Relaxed surfaces of HfCuGe (Pnma)

Miller indices refer to the conventional cell with roughly a = 6.5 Å, b = 3.9 Å, c = 7.4 Å. A slab's termination, or an adsorbate's site, needn't be the most stable one. Unless it was free, the lattice is the bulk crystal's, which may come from another functional.

A (001) slab (4 Cu, 4 Ge and 4 Hf atoms), relaxed in RPBE:
12
Lattice="3.999 0 0 0 6.5662 0 0 0 21.3801" pbc="T T F"
Cu 2.999 2.284 7.533
Ge 2.999 4.875 7.688
Hf 1 0.093 8.416
Hf 1 3.438 9.095
Ge 2.999 1.549 9.924
Cu 2.999 5.54 10.161
Cu 1 1.027 11.219
Ge 1 5.017 11.456
Hf 2.999 3.128 12.285
Hf 2.999 6.474 12.964
Ge 1 1.691 13.692
Cu 1 4.282 13.847

A (001) slab with O added as an adsorbate (8 Cu, 8 Ge, 8 Hf and 1 O atoms), relaxed in RPBE with the first 12 atoms held:
25
Lattice="3.999 6.5662 0 -3.999 6.5662 0 0 0 21.3801" pbc="T T F"
Cu -1 2.284 6.283
Cu -1 8.851 6.283
Ge -1 4.875 6.438
Ge -1 11.441 6.438
Hf -2.999 6.659 7.166
Hf 1 6.659 7.166
Hf 1 3.438 7.845
Hf 1 10.004 7.845
Ge -1 8.115 8.674
Ge 2.999 8.115 8.674
Cu -1 5.54 8.911
Cu 2.999 5.54 8.911
Cu -2.998 7.624 9.982
Cu 0.999 7.624 9.982
Ge -3.016 5.021 10.202
Ge 1.017 5.022 10.201
Hf -1 9.683 10.94
Hf -1 3.235 11.26
Hf 2.999 6.547 11.719
Hf -0.999 6.389 11.79
Ge -2.95 8.265 12.445
Ge 0.95 8.264 12.446
Cu 1.503 4.29 12.706
Cu 0.497 10.857 12.707
O -1 4.657 12.759

A (001) slab (8 Cu, 8 Ge and 8 Hf atoms), relaxed in RPBE with the first 12 atoms held:
24
Lattice="3.999 6.5662 0 -3.999 6.5662 0 0 0 21.3801" pbc="T T F"
Cu -1 2.284 6.283
Cu -1 8.851 6.283
Ge -1 4.875 6.438
Ge -1 11.441 6.438
Hf -2.999 6.659 7.166
Hf 1 6.659 7.166
Hf 1 3.438 7.845
Hf 1 10.004 7.845
Ge -1 8.115 8.674
Ge 2.999 8.115 8.674
Cu -1 5.54 8.911
Cu 2.999 5.54 8.911
Cu -2.999 7.602 9.971
Cu 0.999 7.602 9.971
Ge -2.998 5.026 10.204
Ge 0.999 5.026 10.204
Hf -1 3.138 11.036
Hf -1 9.7 11.031
Hf -1 6.479 11.713
Hf 2.999 6.481 11.713
Ge 1.001 1.698 12.442
Ge 0.999 8.264 12.442
Cu 1.02 4.288 12.596
Cu 0.979 10.854 12.596
